Relaxed surfaces of LiSi2As3 (Cmc21)

Miller indices refer to the conventional cell with roughly a = 11.8 Å, b = 6.8 Å, c = 6.4 Å. A slab's termination, or an adsorbate's site, needn't be the most stable one. Unless it was free, the lattice is the bulk crystal's, which may come from another functional.

A (110) slab (12 As, 4 Li and 8 Si atoms), relaxed in r2SCAN+rVV10:
24
Lattice="6.3632 0 0 0 6.8156 0 0 0 24.1544" pbc="T T F"
As 2.348 1.98 7.022
Li 3.149 4.402 7.183
As 5.719 4.515 7.152
Si 0.264 2.494 7.707
As 5.452 1.001 9.006
Si 3.055 1.218 9.106
Si 6.345 5.628 9.101
As 2.376 5.748 9.207
As 2.433 2.324 11.037
Li 6.331 2.169 11.087
Si 3.145 4.513 11.083
As 5.545 4.553 11.07
As 5.615 0.942 13.118
Li 3.149 1.097 13.067
As 2.363 5.529 13.084
Si 6.326 5.569 13.072
As 5.558 4.334 14.947
Si 6.236 2.049 15.049
As 2.271 2.265 15.149
Si 3.163 4.454 15.053
Si 3.446 0.773 16.447
As 2.537 5.566 17.003
Li 6.331 5.68 16.971
As 5.53 1.286 17.132
